Relaxed crystal structures

HfInB (P-3m1), relaxed in r2SCAN+rVV10:
{"group": "P-3m1", "cell": {"a": 3.206, "c": 10.886}, "sites": [["Hf", "2c", 0, 0, 0.1516], ["B", "2d", "1/3", "2/3", -0.0008], ["In", "2d", "1/3", "2/3", 0.3799]]}

HfInB (C2/m), relaxed in r2SCAN+rVV10:
{"group": "C2/m", "cell": {"a": 5.603, "b": 3.188, "c": 10.824, "beta": 95.67}, "sites": [["Hf", "4i", 0.0291, 0, 0.1528], ["B", "4i", 0.6668, 0, -0.0008], ["In", "4i", 0.7395, 0, 0.3801]]}

Rb2Ni9In7 (P-3m1), relaxed in r2SCAN+rVV10:
{"group": "P-3m1", "cell": {"a": 5.223, "c": 14.735}, "sites": [["Rb", "2d", "1/3", "2/3", 0.4302], ["Ni", "3e", 0.5, 0, 0], ["Ni", "6i", 0.8286, 0.1714, 0.1405], ["In", "1a", 0, 0, 0], ["In", "2d", "1/3", "2/3", 0.1527], ["In", "2c", 0, 0, 0.2877], ["In", "2d", "1/3", "2/3", 0.7113]]}

Rb2Ni9In8Ga3 (R-3m), relaxed in r2SCAN+rVV10:
{"group": "R-3m", "cell": {"a": 5.032, "c": 59.111}, "sites": [["Rb", "6c", 0, 0, 0.1486], ["Ni", "9e", 0.5, 0, 0], ["Ni", "18h", 0.5, 0.5, 0.0738], ["Ga", "3a", 0, 0, 0], ["Ga", "6c", 0, 0, 0.0742], ["In", "6c", 0, 0, 0.3704], ["In", "6c", 0, 0, 0.2963], ["In", "6c", 0, 0, 0.4448], ["In", "6c", 0, 0, 0.2219]]}

Rb2Co3Ni6In6Sn5 (R-3m), relaxed in r2SCAN+rVV10:
{"group": "R-3m", "cell": {"a": 5.224, "c": 56.886}, "sites": [["Rb", "6c", 0, 0, 0.1492], ["Co", "9e", 0.5, 0, 0], ["Ni", "18h", 0.5, 0.5, 0.0733], ["Sn", "3a", 0, 0, 0], ["In", "6c", 0, 0, 0.0764], ["Sn", "6c", 0, 0, 0.37], ["Sn", "6c", 0, 0, 0.2967], ["In", "6c", 0, 0, 0.4455], ["In", "6c", 0, 0, 0.2213]]}

Rb2Co3Ni6In6Sn5 (R3m), relaxed in r2SCAN+rVV10:
{"group": "R3m", "cell": {"a": 5.231, "c": 56.796}, "sites": [["Rb", "3a", 0, 0, 0.1503], ["Rb", "3a", 0, 0, 0.8512], ["Co", "9b", 0.501, 0.499, 0.0765], ["Ni", "9b", 0.4999, 0.5001, -0.0003], ["Ni", "9b", 0.5, 0.5, 0.9239], ["Sn", "3a", 0, 0, 0.0749], ["In", "3a", 0, 0, -0.0001], ["In", "3a", 0, 0, 0.9255], ["In", "3a", 0, 0, 0.3709], ["In", "3a", 0, 0, 0.7043], ["In", "3a", 0, 0, 0.2952], ["In", "3a", 0, 0, 0.6285], ["Sn", "3a", 0, 0, 0.4479], ["Sn", "3a", 0, 0, 0.782], ["Sn", "3a", 0, 0, 0.22], ["Sn", "3a", 0, 0, 0.5532]]}

Rb2Co3Ni6In6Sn5 (R3m), relaxed in r2SCAN+rVV10:
{"group": "R3m", "cell": {"a": 5.135, "c": 64.532}, "sites": [["Rb", "3a", 0, 0, 0], ["Rb", "3a", 0, 0, 0.1493], ["Ni", "9b", 0.4962, 0.5038, 0.0746], ["Ni", "9b", 0.4989, 0.5011, 0.2246], ["Co", "9b", 0.5005, 0.4995, 0.9231], ["In", "3a", 0, 0, 0.0746], ["In", "3a", 0, 0, 0.219], ["Sn", "3a", 0, 0, 0.9254], ["Sn", "3a", 0, 0, 0.3729], ["Sn", "3a", 0, 0, 0.7086], ["Sn", "3a", 0, 0, 0.443], ["Sn", "3a", 0, 0, 0.7741], ["In", "3a", 0, 0, 0.5233], ["In", "3a", 0, 0, 0.8564], ["In", "3a", 0, 0, 0.293], ["In", "3a", 0, 0, 0.6263]]}
